Relaxed point defects in SnGe2Se6 (I-42d)

Each is one defect in a periodic cell, named by the atoms that it adds and removes. Nearby atoms may have rearranged, and its site needn't be the most stable one. Unless it was free, the lattice is the bulk crystal's, which may come from another functional.

One Se vacancy (Ge16Se47Sn8, charge +2), loosely relaxed in r2SCAN:
71
Lattice="0 -12.0369 0 12.0369 0 0 -3.0092 3.0092 14.7549" pbc="T T T"
Sn 0.014 -12.027 0.011
Sn 6.015 -0.004 0.03
Sn 6.028 -6.009 0.068
Se 10.328 -4.468 1.176
Se 4.369 -10.553 1.293
Se 10.436 -10.575 1.329
Se 7.652 -7.515 1.303
Se 1.611 -1.479 1.326
Se 7.623 -1.497 1.328
Se 4.57 -4.415 1.484
Ge 9.042 -6.017 2.472
Ge 2.969 0.039 2.523
Ge 9.03 -0.018 2.516
Se 4.394 -7.752 3.388
Ge 3.786 -5.524 3.39
Se 10.504 -7.489 3.632
Se 1.533 -10.488 3.669
Se 7.642 -10.53 3.704
Se 1.653 -4.552 3.712
Se 7.649 -4.538 3.72
Se 4.374 -1.451 3.747
Se 10.492 -1.52 3.663
Ge 9.084 -9.008 4.833
Ge 9.095 -3.027 4.841
Ge 3.005 -9.073 4.883
Ge 2.835 -2.838 4.887
Se 4.307 -4.482 5.886
Se 4.431 -10.561 6.036
Se 10.503 -10.481 6.018
Se 7.662 -1.569 6.038
Se 7.675 -7.591 6.11
Se 1.7 -7.526 6.077
Se 10.488 -4.495 6.057
Se 1.562 -1.43 6.214
Sn 6.116 -3.12 7.309
Sn 6.06 -9.118 7.372
Sn 0.047 -9.003 7.36
Sn -0.054 -2.993 7.454
Se -1.441 -7.379 8.638
Se 7.487 -4.778 8.644
Se 4.548 -7.529 8.684
Se 4.535 -1.626 8.69
Se -1.511 -1.305 8.679
Se 7.451 1.199 8.708
Se 1.526 1.43 8.683
Se 1.466 -4.542 8.784
Ge 5.981 -6.115 9.915
Ge -0.004 -6.009 9.914
Ge 5.906 -0.128 9.908
Ge 0.026 0.046 9.863
Se 7.524 -7.551 11.027
Se 4.471 1.362 11.037
Se -1.44 1.563 10.986
Se 1.486 -7.417 11.11
Se -1.572 -4.602 11.054
Se 4.524 -4.61 11.057
Se 1.427 -1.43 11.087
Se 7.627 -1.44 11.177
Ge 9.027 -6.114 12.182
Ge 2.931 -0.007 12.244
Ge 9.196 0.152 12.2
Ge 2.992 -5.984 12.268
Se -1.509 -7.428 13.445
Se 4.453 -7.417 13.447
Se -1.64 -1.515 13.396
Se 7.603 1.399 13.405
Se 1.513 -4.559 13.479
Se 4.428 -1.368 13.454
Se 1.501 1.4 13.477
Se 7.512 -4.965 13.653
Sn 8.1 -2.554 13.784

One Se vacancy (Ge16Se47Sn8, charge -2), relaxed in r2SCAN:
71
Lattice="0 -12.0369 0 12.0369 0 0 -3.0092 3.0092 14.7549" pbc="T T T"
Sn 5.996 -5.971 0.072
Sn 0.191 -6.429 0.256
Se 10.386 -4.659 1.131
Se 10.427 -10.571 1.311
Se 4.411 -10.528 1.281
Se 7.595 -7.511 1.331
Se 1.633 -1.45 1.285
Se 7.62 -1.473 1.306
Se 4.415 -4.612 1.453
Ge 2.847 -6.3 2.388
Ge 9.028 -5.987 2.448
Ge 3.003 0.044 2.504
Ge 9.032 -0.011 2.513
Se 1.623 -10.415 3.628
Se 1.606 -4.477 3.635
Se 7.622 -10.517 3.674
Se 10.472 -7.474 3.673
Se 7.587 -4.531 3.694
Se 10.464 -1.526 3.662
Se 4.422 -1.43 3.706
Se 4.541 -7.481 3.857
Ge 9.075 -9.016 4.824
Ge 2.962 -2.997 4.8
Ge 9.018 -3.022 4.829
Ge 3.124 -9.012 4.865
Se 10.457 -10.506 6.03
Se 4.421 -4.439 6.005
Se 1.638 -7.567 6.053
Se 7.675 -7.581 6.082
Se 10.425 -4.462 6.071
Se 1.662 -1.505 6.138
Se 7.648 -1.531 6.06
Se 4.37 -10.56 6.163
Sn 6.039 -9.066 7.364
Sn 0.029 -9.027 7.356
Sn 0.005 -2.982 7.373
Sn 6 -2.991 7.356
Se 4.545 -7.416 8.62
Se -1.467 -7.446 8.682
Se 1.462 -4.636 8.667
Se 7.466 -4.612 8.668
Se -1.482 -1.394 8.703
Se 4.567 -1.356 8.69
Se 1.458 1.391 8.715
Se 7.525 1.413 8.732
Ge -0.017 -6.017 9.893
Ge 5.997 -6.033 9.864
Ge -0.023 0.007 9.935
Ge 6.062 -0.005 9.939
Se 7.527 -7.472 10.966
Se -1.527 -4.6 11.033
Se 4.478 -4.598 11.012
Se 1.495 -7.445 11.067
Se 7.495 -1.46 11.138
Se 1.497 -1.428 11.076
Se -1.559 1.388 11.093
Se 4.509 1.424 11.061
Ge 2.979 -5.993 12.229
Ge 8.906 -5.964 12.199
Ge 3.016 -0.013 12.247
Ge 9.053 -0.091 12.35
Se 7.495 -4.442 13.197
Se 1.535 -4.539 13.403
Se 1.534 1.4 13.436
Se 7.555 1.451 13.393
Se 4.466 -7.372 13.451
Se -1.612 -7.28 13.482
Se 4.492 -1.385 13.469
Se -1.593 -1.413 13.634
Sn -3 -9.017 14.727
Sn 3.004 -9.018 14.744

One Se vacancy (Ge16Se47Sn8, charge +1, atomic moments summing to 0.6 μB), loosely relaxed in r2SCAN:
71
Lattice="0 -12.0369 0 12.0369 0 0 -3.0092 3.0092 14.7549" pbc="T T T"
Sn 6.17 -5.986 0.103
Sn 6.044 -0.008 0.052
Se 4.336 -10.568 1.257
Se 10.427 -10.625 1.314
Se 7.854 -7.446 1.312
Se 1.573 -1.514 1.253
Se 7.608 -1.512 1.394
Se 4.681 -4.397 1.488
Se 10.839 -4.694 1.587
Ge 2.899 0.027 2.451
Ge 9.191 -5.985 2.621
Ge 9.038 -0.03 2.556
Se 4.344 -7.76 3.297
Ge 3.821 -5.508 3.362
Se 1.469 -10.481 3.594
Se 1.667 -4.56 3.624
Se 7.627 -10.545 3.726
Se 10.5 -1.485 3.742
Se 4.325 -1.426 3.696
Se 10.516 -7.58 3.787
Se 7.688 -4.538 3.759
Ge 2.951 -9.071 4.806
Ge 2.802 -2.838 4.826
Ge 9.039 -9.043 4.918
Ge 9.101 -3.01 4.89
Se 4.283 -4.465 5.84
Se 4.374 -10.526 5.987
Se 1.657 -7.537 6.031
Se 7.631 -1.546 6.03
Se 7.608 -7.548 6.069
Se 10.467 -4.493 6.124
Se 10.422 -10.51 6.16
Se 1.521 -1.453 6.168
Sn 5.956 -9.026 7.322
Sn 6.071 -3.089 7.29
Sn 0.042 -9.012 7.385
Sn -0.025 -3.014 7.49
Se 7.456 -4.744 8.609
Se 4.472 -1.551 8.575
Se 7.391 1.316 8.575
Se -1.403 -7.368 8.684
Se 4.478 -7.442 8.673
Se -1.48 -1.34 8.72
Se 1.526 1.421 8.697
Se 1.514 -4.553 8.809
Ge 5.91 -0.077 9.77
Ge 5.982 -6.093 9.905
Ge 0.027 0.045 9.906
Ge 0.023 -5.991 9.967
Se 7.568 -7.514 10.946
Se 7.569 -1.402 10.874
Se 4.471 1.381 10.968
Se -1.468 1.528 11.008
Se -1.514 -4.585 11.124
Se 4.56 -4.597 11.098
Se 1.451 -1.428 11.116
Se 1.521 -7.396 11.173
Ge 9.076 0.068 12.098
Ge 9.023 -6.089 12.216
Ge 2.999 -0.002 12.226
Ge 3.046 -5.977 12.324
Se -1.858 -1.58 13.338
Se 7.499 1.36 13.312
Se -1.538 -7.548 13.364
Se 4.535 -1.365 13.427
Se 4.509 -7.402 13.518
Se 1.563 1.38 13.487
Se 1.611 -4.532 13.557
Se 7.611 -5.053 13.782
Sn 7.766 -2.478 13.86
Sn 8.965 2.944 14.677

One Se vacancy (Ge16Se47Sn8, charge -1, atomic moments summing to 0.7 μB), relaxed in r2SCAN:
71
Lattice="0 -12.0369 0 12.0369 0 0 -3.0092 3.0092 14.7549" pbc="T T T"
Sn 5.99 -5.994 0.053
Sn 0.317 -6.238 0.308
Se 10.46 -4.636 1.225
Se 10.414 -10.565 1.283
Se 4.415 -10.541 1.308
Se 7.599 -7.499 1.338
Se 1.631 -1.455 1.276
Se 7.628 -1.478 1.298
Se 4.347 -4.58 1.355
Ge 2.724 -6.107 2.326
Ge 9.045 -6.004 2.477
Ge 2.996 0.027 2.506
Ge 9.036 -0.009 2.502
Se 4.324 -7.504 3.596
Se 1.55 -10.509 3.657
Se 7.612 -10.534 3.669
Se 10.468 -7.504 3.682
Se 7.601 -4.526 3.675
Se 1.521 -4.429 3.66
Se 4.424 -1.468 3.683
Se 10.467 -1.518 3.659
Ge 3.009 -9.019 4.817
Ge 9.046 -9.029 4.832
Ge 2.983 -3.002 4.817
Ge 9.021 -3.009 4.827
Se 7.618 -7.574 6.036
Se 4.409 -4.477 6.008
Se 7.632 -1.53 6.045
Se 4.38 -10.503 6.066
Se 10.424 -10.502 6.066
Se 1.61 -7.56 6.06
Se 10.415 -4.47 6.059
Se 1.657 -1.515 6.117
Sn 6.007 -3.012 7.344
Sn 0.01 -9.032 7.381
Sn 6.018 -9.049 7.371
Sn 0.007 -3.001 7.361
Se 1.471 -4.648 8.649
Se -1.479 -7.441 8.705
Se 4.551 -7.413 8.675
Se 7.485 -4.619 8.664
Se -1.469 -1.414 8.703
Se 4.576 -1.373 8.679
Se 1.461 1.38 8.707
Se 7.508 1.408 8.717
Ge -0.007 -6.014 9.889
Ge 6.026 -6.018 9.892
Ge -0.01 -0.013 9.932
Ge 6.058 -0.017 9.934
Se 1.514 -7.434 11.057
Se 7.542 -7.431 11.053
Se -1.5 -4.585 11.051
Se 4.528 -4.586 11.069
Se 7.514 -1.474 11.121
Se 1.516 -1.442 11.073
Se -1.545 1.385 11.083
Se 4.524 1.42 11.068
Ge 3 -5.998 12.237
Ge 3.018 -0.009 12.243
Ge 9.004 -5.975 12.254
Ge 9.043 -0.076 12.32
Se 1.53 -4.566 13.411
Se 1.534 1.403 13.426
Se 7.553 1.418 13.412
Se -1.532 -7.37 13.451
Se 4.474 -7.386 13.457
Se 7.647 -4.517 13.459
Se 4.478 -1.386 13.487
Se -1.518 -1.356 13.597
Sn -3.003 -9.02 14.723
Sn 3.001 -9.024 14.748

One Ge vacancy (Ge15Se48Sn8, charge -4), relaxed in r2SCAN:
71
Lattice="0 -12.0369 0 12.0369 0 0 -3.0092 3.0092 14.7549" pbc="T T T"
Se 4.435 -10.559 1.337
Se 10.46 -10.569 1.34
Se 1.606 -7.476 1.315
Se 7.576 -7.502 1.308
Se 10.421 -4.608 1.306
Se 4.385 -4.53 1.263
Se 1.645 -1.46 1.306
Se 7.611 -1.423 1.336
Ge 9.015 -6.069 2.513
Ge 3.018 -5.995 2.502
Ge 3.014 0.017 2.536
Ge 9.028 0.025 2.546
Se 4.453 -7.511 3.646
Se 7.588 -4.526 3.629
Se 1.584 -10.505 3.678
Se 7.611 -10.503 3.714
Se 10.445 -7.533 3.712
Se 1.587 -4.517 3.695
Se 4.419 -1.508 3.708
Se 10.443 -1.527 3.657
Ge 9.05 -3.077 4.835
Ge 9.079 -9.061 4.944
Ge 2.985 -8.956 4.852
Ge 2.954 -2.976 4.917
Se 1.501 -7.513 5.933
Se 10.524 -4.527 5.918
Se 4.389 -10.465 6.011
Se 4.435 -4.457 6.045
Se 7.647 -1.568 5.994
Se 7.6 -7.575 6.064
Se 10.433 -10.481 6.195
Se 1.586 -1.571 6.176
Sn 6.025 -9.086 7.396
Sn 6.015 -2.953 7.379
Sn 0.23 -9.154 7.538
Sn -0.235 -2.899 7.53
Se -1.413 -7.436 8.606
Se 1.407 -4.619 8.595
Se 4.546 -7.445 8.691
Se 7.497 -4.588 8.682
Se 4.521 -1.347 8.663
Se 7.547 1.356 8.663
Se -1.407 -1.319 8.878
Se 1.411 1.301 8.876
Ge -0.003 -6.022 9.827
Ge 6.022 -6.014 9.869
Ge 6.033 0.008 9.919
Se 1.694 -1.353 10.941
Se -1.694 1.356 10.931
Se 7.529 -7.46 11.022
Se 1.502 -7.449 11.043
Se -1.506 -4.593 11.045
Se 4.506 -4.574 11.019
Se 7.422 -1.444 11.147
Se 4.627 1.456 11.134
Ge 3.085 -0.108 12.145
Ge 2.991 -5.998 12.194
Ge 9.05 -6.046 12.204
Ge 8.971 0.116 12.16
Se -1.578 -1.396 13.322
Se 1.595 1.395 13.316
Se -1.565 -7.474 13.44
Se 1.561 -4.568 13.419
Se 4.465 -7.357 13.465
Se 7.571 -4.69 13.468
Se 4.599 -1.237 13.668
Se 7.458 1.231 13.694
Sn -2.97 -2.987 14.681
Sn 3.056 -2.934 14.69
Sn 8.98 2.94 14.731
Sn 2.97 2.989 14.696

One Sn vacancy (Ge16Se48Sn7, charge -4), loosely relaxed in r2SCAN:
71
Lattice="0 -12.0369 0 12.0369 0 0 -3.0092 3.0092 14.7549" pbc="T T T"
Sn 6.017 -6.009 0.002
Sn 6.023 0.008 0.085
Se 10.427 -10.811 1.056
Se 1.595 -1.229 1.052
Se 1.591 -7.503 1.287
Se 7.637 -7.496 1.3
Se 4.388 -4.522 1.29
Se 10.433 -4.517 1.265
Se 4.523 -10.531 1.448
Se 7.498 -1.504 1.461
Ge 2.975 -0.094 2.364
Ge 9.059 0.085 2.376
Ge 2.964 -5.998 2.485
Ge 9.076 -6.022 2.483
Se 1.6 -10.525 3.612
Se 10.463 -7.582 3.639
Se 10.438 -1.512 3.633
Se 4.406 -7.464 3.699
Se 7.642 -4.558 3.712
Se 1.577 -4.449 3.651
Se 7.579 -10.615 3.811
Se 4.456 -1.417 3.813
Ge 9.008 -9.065 4.822
Ge 2.97 -9.039 4.798
Ge 3.028 -2.962 4.831
Ge 9.069 -2.99 4.831
Se 4.41 -10.457 6.043
Se 10.459 -10.498 6.044
Se 1.632 -7.545 6.078
Se 7.68 -7.546 6.086
Se 4.342 -4.477 6.11
Se 10.392 -4.498 6.113
Se 7.634 -1.562 6.072
Se 1.586 -1.536 6.067
Sn 0.014 -9.025 7.375
Sn 6.027 -9.003 7.364
Sn 0.009 -3.034 7.388
Sn 5.99 -3.004 7.375
Se 4.547 -1.327 8.64
Se -1.469 -7.451 8.715
Se 4.547 -7.38 8.651
Se 1.466 -4.681 8.667
Se 7.446 -4.614 8.697
Se -1.428 -1.409 8.72
Se 1.482 1.382 8.67
Se 7.498 1.424 8.679
Ge 6.038 -6.055 9.95
Ge -0.04 -6.007 9.946
Ge 6.066 -0.011 9.917
Ge -0.007 0.04 9.954
Se 7.611 -1.44 10.934
Se -1.591 -4.576 10.952
Se 1.452 -7.462 11.115
Se 7.514 -7.437 11.132
Se 4.461 -4.624 11.051
Se 1.568 -1.398 11.051
Se -1.489 1.417 11.14
Se 4.584 1.445 11.1
Ge 3.001 -6.068 12.271
Ge 3.031 0.056 12.26
Ge 9.124 -6.071 12.386
Ge 8.94 0.039 12.383
Se 7.534 -4.517 13.313
Se -1.513 -1.53 13.291
Se 4.51 -7.418 13.489
Se 1.531 -4.635 13.465
Se 4.494 -1.376 13.461
Se 1.53 1.414 13.479
Se -1.775 -7.471 13.674
Se 7.801 1.407 13.704
Sn 9.025 -3.009 14.676

One Sn vacancy (Ge16Se48Sn7, charge -3, atomic moments summing to 0.6 μB), loosely relaxed in r2SCAN:
71
Lattice="0 -12.0369 0 12.0369 0 0 -3.0092 3.0092 14.7549" pbc="T T T"
Sn 6.019 -6.011 -0.001
Sn 6.026 0.004 0.108
Se 10.913 -10.999 1.136
Se 1.128 -1.05 1.128
Se 10.413 -4.522 1.247
Se 1.597 -7.492 1.283
Se 7.621 -7.486 1.329
Se 4.398 -4.534 1.307
Se 4.369 -10.592 1.379
Se 7.667 -1.44 1.398
Ge 2.751 -0.034 2.392
Ge 9.289 0.04 2.409
Ge 2.953 -5.993 2.494
Ge 9.085 -6.019 2.49
Se 7.727 -10.57 3.615
Se 10.508 -7.544 3.647
Se 4.315 -1.449 3.612
Se 1.521 -10.439 3.695
Se 4.412 -7.451 3.69
Se 7.631 -4.563 3.702
Se 1.525 -4.473 3.651
Se 10.513 -1.597 3.711
Ge 2.999 -9.01 4.824
Ge 9.07 -9.048 4.805
Ge 2.972 -2.968 4.798
Ge 9.036 -3.013 4.857
Se 4.451 -10.47 6.004
Se 7.682 -7.565 6.041
Se 4.355 -4.442 6.044
Se 7.596 -1.543 6.04
Se 10.449 -10.496 6.079
Se 1.644 -7.546 6.114
Se 1.584 -1.552 6.089
Se 10.369 -4.494 6.153
Sn 0.025 -9.031 7.407
Sn 6.042 -9.016 7.361
Sn -0.004 -3.036 7.423
Sn 5.973 -2.982 7.377
Se 4.536 -7.402 8.631
Se -1.466 -7.458 8.737
Se 1.478 -4.665 8.705
Se 7.42 -4.634 8.666
Se -1.439 -1.372 8.706
Se 4.535 -1.328 8.677
Se 1.523 1.384 8.677
Se 7.502 1.427 8.702
Ge 6.008 -6.062 9.931
Ge 0.012 0.047 9.938
Ge 6.069 -0.011 9.935
Ge -0.04 -6.004 9.957
Se -1.593 -4.561 10.946
Se 7.613 -1.462 10.925
Se 1.458 -7.451 11.131
Se 7.503 -7.422 11.115
Se 4.452 -4.621 11.051
Se 1.569 -1.387 11.063
Se -1.48 1.398 11.142
Se 4.581 1.436 11.123
Ge 2.997 -6.048 12.283
Ge 3.045 0.033 12.282
Ge 9.098 -6.041 12.351
Ge 8.967 -0.003 12.356
Se 7.515 -4.534 13.347
Se -1.485 -1.531 13.316
Se 4.485 -7.432 13.488
Se 1.521 -4.639 13.483
Se 4.514 -1.385 13.478
Se 1.555 1.416 13.486
Se -1.759 -7.412 13.629
Se 7.766 1.309 13.682
Sn 9.022 -3.007 14.678

One interstitial Se atom (Ge16Se49Sn8, charge -2), loosely relaxed in r2SCAN:
73
Lattice="0 -12.0369 0 12.0369 0 0 -3.0092 3.0092 14.7549" pbc="T T T"
Sn 6.132 -6.166 0.068
Sn 11.964 -5.989 0.136
Se 8.146 -1.191 0.771
Se 10.761 -10.398 1.214
Se 1.767 -1.477 1.228
Se 7.696 -7.636 1.317
Se 1.65 -7.52 1.29
Se 4.438 -4.651 1.263
Se 4.575 -10.643 1.446
Se 10.343 -4.699 1.506
Ge 9.269 0.195 2.341
Ge 3.022 -6.057 2.537
Ge 3.098 -0.081 2.605
Ge 8.914 -6.155 3.007
Se 7.543 -3.223 3.195
Se 7.726 -10.622 3.63
Se 10.655 -7.902 3.563
Se 1.544 -4.564 3.644
Se 10.701 -1.241 3.561
Se 1.646 -10.547 3.68
Se 4.461 -7.53 3.744
Se 4.449 -1.67 3.794
Se 6.174 -4.371 4.708
Ge 9.208 -9.177 4.844
Ge 9.118 -2.51 4.789
Ge 3.064 -9.073 4.891
Ge 2.894 -3.093 4.964
Se 10.271 -4.366 5.766
Se 7.739 -7.647 5.943
Se 1.375 -1.536 5.915
Se 4.504 -10.54 6.064
Se 1.649 -7.638 6.132
Se 10.439 -10.647 6.243
Se 7.978 -1.268 6.427
Se 3.82 -4.383 6.689
Sn 6.169 -3.067 7.001
Sn 6.131 -9.034 7.35
Sn -0.148 -3.062 7.264
Sn 0.026 -9.11 7.439
Se 4.753 -1.416 8.512
Se 4.609 -7.428 8.625
Se 1.29 -4.734 8.555
Se 7.527 -4.603 8.589
Se -1.557 -7.555 8.715
Se 1.576 1.355 8.725
Se -1.43 -1.429 8.757
Se 7.586 1.507 8.813
Ge 6.047 -5.949 9.802
Ge 6.103 -0.038 9.836
Ge -0.154 -6.048 9.87
Ge 0.151 -0.108 9.914
Se 4.466 -4.522 10.881
Se 1.486 -7.404 10.956
Se -1.566 -4.562 11.049
Se 7.595 -1.474 11.023
Se 7.492 -7.375 11.059
Se 1.639 -1.528 11.098
Se -1.353 1.315 11.088
Se 4.595 1.349 11.076
Ge 2.981 -5.94 12.097
Ge 9.134 -0.096 12.217
Ge 8.986 -5.962 12.261
Ge 3.132 -0.088 12.274
Se 4.452 -7.379 13.235
Se -1.472 -7.399 13.301
Se 1.545 -4.581 13.369
Se 7.679 1.366 13.358
Se 7.528 -4.604 13.502
Se -1.504 -1.506 13.476
Se 4.574 -1.45 13.542
Se 1.629 1.325 13.468
Sn -2.873 -9.043 14.657
Sn 3.079 -8.984 14.658

One interstitial Se atom (Ge16Se49Sn8, charge -1, atomic moments summing to 0.7 μB), loosely relaxed in r2SCAN:
73
Lattice="0 -12.0369 0 12.0369 0 0 -3.0092 3.0092 14.7549" pbc="T T T"
Sn 6.108 -6.087 0.011
Sn 0.026 -6.035 0.035
Se 7.835 -1.345 1.031
Se 10.573 -10.497 1.167
Se 7.67 -7.575 1.301
Se 1.716 -7.521 1.255
Se 4.449 -4.587 1.257
Se 1.732 -1.486 1.269
Se 4.498 -10.587 1.375
Se 10.458 -4.656 1.384
Ge 9.151 0.09 2.372
Ge 3.053 -6.029 2.515
Ge 3.089 -0.045 2.572
Ge 9.094 -6.166 2.732
Se 7.718 -3.829 3.31
Se 7.719 -10.568 3.643
Se 10.713 -7.836 3.616
Se 1.574 -4.541 3.63
Se 10.627 -1.346 3.552
Se 1.64 -10.541 3.682
Se 4.464 -7.529 3.715
Se 4.447 -1.61 3.778
Ge 9.212 -9.142 4.846
Ge 9.146 -2.674 4.833
Ge 3.059 -9.051 4.874
Se 6.01 -4.473 4.855
Ge 2.886 -3.025 4.942
Se 7.789 -7.584 5.944
Se 10.358 -4.404 5.921
Se 1.38 -1.488 5.937
Se 4.516 -10.506 6.034
Se 1.665 -7.603 6.123
Se 10.482 -10.624 6.186
Se 7.896 -1.308 6.259
Se 3.805 -4.37 6.642
Sn 6.169 -3.074 7.086
Sn 6.139 -8.985 7.303
Sn 0.045 -9.084 7.418
Sn -0.073 -3.024 7.353
Se 4.724 -1.403 8.517
Se 4.631 -7.394 8.608
Se -1.507 -7.495 8.691
Se 1.356 -4.666 8.679
Se 7.548 -4.584 8.662
Se 1.552 1.372 8.733
Se 7.567 1.5 8.736
Se -1.442 -1.415 8.775
Ge 6.066 -5.966 9.841
Ge 6.082 -0.001 9.818
Ge -0.095 -6.049 9.911
Ge 0.104 -0.058 9.932
Se 4.509 -4.533 10.941
Se 1.517 -7.431 11
Se 7.566 -1.442 11.01
Se 4.581 1.408 11.032
Se 7.508 -7.431 11.053
Se -1.542 -4.583 11.075
Se 1.616 -1.492 11.077
Se -1.407 1.376 11.087
Ge 3.017 -5.961 12.127
Ge 9.007 -6.016 12.238
Ge 9.087 -0.055 12.203
Ge 3.115 -0.038 12.223
Se 4.488 -7.363 13.314
Se -1.481 -7.415 13.36
Se 1.565 -4.604 13.39
Se -1.495 -1.459 13.419
Se 1.615 1.366 13.415
Se 7.64 1.36 13.413
Se 7.56 -4.622 13.466
Se 4.565 -1.421 13.471
Sn 3.04 -8.964 14.661
Sn -2.899 2.98 14.693

One interstitial Se atom (Ge16Se49Sn8, charge -3, atomic moments summing to 0.7 μB), loosely relaxed in r2SCAN:
73
Lattice="0 -12.0369 0 12.0369 0 0 -3.0092 3.0092 14.7549" pbc="T T T"
Sn 6.152 -6.093 0.128
Sn 12.005 -6.002 0.124
Se 8.107 -1.232 0.792
Se 10.74 -10.42 1.214
Se 1.746 -1.502 1.238
Se 1.684 -7.511 1.29
Se 4.422 -4.591 1.285
Se 7.72 -7.517 1.425
Se 4.561 -10.658 1.464
Se 10.416 -4.631 1.469
Ge 9.238 0.184 2.34
Ge 3.043 -6.044 2.556
Ge 3.066 -0.089 2.617
Ge 9.052 -6.046 3.058
Se 7.477 -3.287 3.118
Se 10.716 -7.917 3.46
Se 10.669 -1.271 3.537
Se 7.729 -10.574 3.603
Se 1.607 -10.516 3.614
Se 4.469 -7.54 3.75
Se 1.539 -4.569 3.654
Se 4.423 -1.683 3.798
Se 6.124 -4.411 4.708
Ge 9.083 -2.593 4.714
Ge 9.245 -9.127 4.796
Ge 3.053 -9.095 4.887
Ge 2.854 -3.079 4.997
Se 10.196 -4.464 5.675
Se 7.844 -7.582 5.883
Se 1.297 -1.563 5.924
Se 4.482 -10.547 6.03
Se 10.465 -10.631 6.19
Se 1.666 -7.637 6.15
Se 7.996 -1.342 6.38
Se 3.804 -4.406 6.7
Sn 6.16 -3.097 7.014
Sn -0.244 -3.124 7.266
Sn 0.034 -9.115 7.438
Sn 6.165 -9 7.366
Se 4.76 -1.448 8.525
Se 4.519 -7.316 8.621
Se 1.325 -4.757 8.552
Se 7.515 -4.624 8.597
Se -1.533 -7.566 8.739
Se -1.472 -1.337 8.711
Se 1.587 1.375 8.743
Se 7.676 1.359 8.77
Ge 5.976 -5.921 9.807
Ge 6.168 -0.09 9.822
Ge -0.105 -6.069 9.883
Ge 0.128 -0.084 9.901
Se 7.448 -7.371 11.036
Se -1.562 -4.585 11.035
Se 4.484 -4.468 10.982
Se 4.641 1.329 11.029
Se 1.493 -7.394 11.059
Se 1.631 -1.509 11.084
Se 7.591 -1.53 11.095
Se -1.357 1.334 11.114
Ge 8.974 -5.99 12.229
Ge 2.995 -5.904 12.162
Ge 3.143 -0.066 12.234
Ge 9.139 -0.111 12.218
Se -1.5 -7.424 13.293
Se 4.461 -7.356 13.305
Se 1.578 -4.52 13.433
Se 1.637 1.342 13.424
Se 7.673 1.328 13.388
Se 7.556 -4.628 13.52
Se -1.479 -1.522 13.461
Se 4.567 -1.386 13.567
Sn 3.066 -8.987 14.669
Sn -2.89 2.972 14.667

One interstitial Ge atom (Ge17Se48Sn8, charge +4), loosely relaxed in r2SCAN:
73
Lattice="0 -12.0369 0 12.0369 0 0 -3.0092 3.0092 14.7549" pbc="T T T"
Se 10.214 -10.683 1.175
Se 1.803 -7.375 1.192
Se 4.489 -4.455 1.21
Se 7.534 -1.559 1.216
Se 4.502 -10.532 1.337
Se 7.518 -7.53 1.338
Se 10.368 -4.53 1.289
Se 1.651 -1.489 1.304
Ge 9.026 -6.094 2.4
Ge 3.003 0.07 2.41
Ge 6.014 -3.012 2.522
Ge 3.016 -6.012 2.645
Ge 9.017 -0.008 2.643
Se 1.627 -10.607 3.735
Se 7.548 -10.54 3.709
Se 4.488 -7.515 3.708
Se 10.408 -7.457 3.714
Se 1.604 -4.428 3.664
Se 10.426 -1.593 3.663
Se 7.503 -4.513 3.837
Se 4.529 -1.516 3.843
Ge 3.013 -9.005 4.89
Ge 9.019 -9.045 4.884
Ge 9.013 -2.888 5.043
Ge 3.014 -3.14 5.051
Se 10.468 -10.509 6.01
Se 1.575 -7.532 6.022
Se 4.404 -10.478 6.086
Se 7.637 -7.556 6.073
Se 10.38 -4.471 6.093
Se 1.652 -1.556 6.111
Se 7.541 -1.459 6.145
Se 4.472 -4.572 6.168
Sn -0.005 -9.017 7.391
Sn 6.023 -9.015 7.426
Sn -0.006 -3.017 7.455
Sn 6.021 -3.02 7.537
Se 1.492 1.389 8.646
Se -1.524 -7.438 8.688
Se 4.541 -7.39 8.703
Se 1.458 -4.693 8.668
Se 7.547 -4.642 8.739
Se -1.494 -1.371 8.674
Se 4.521 -1.357 8.713
Se 7.528 1.403 8.679
Ge -0.051 -6.044 9.899
Ge 6.051 -6.044 9.927
Ge 0.001 0.028 9.868
Ge 6.043 0.028 9.891
Se 1.491 -1.449 11.015
Se 7.527 -1.435 11.039
Se -1.502 1.455 11.037
Se 4.522 1.479 11.03
Se 1.476 -7.469 11.06
Se 7.534 -7.484 11.1
Se -1.51 -4.586 11.087
Se 4.541 -4.586 11.069
Ge 3.009 0.008 12.105
Ge 2.996 -6.018 12.15
Ge 9.025 -6.026 12.239
Ge 9.044 0 12.175
Se 4.467 -7.426 13.401
Se 1.538 -4.596 13.398
Se -1.541 -1.408 13.411
Se 4.559 -1.296 13.367
Se 1.451 1.293 13.38
Se 7.579 1.375 13.429
Se -1.521 -7.365 13.509
Se 7.539 -4.683 13.51
Sn 2.845 -8.996 14.531
Sn 3.167 -3.034 14.533
Sn 9.005 -2.998 14.71
Sn -2.992 2.998 14.713
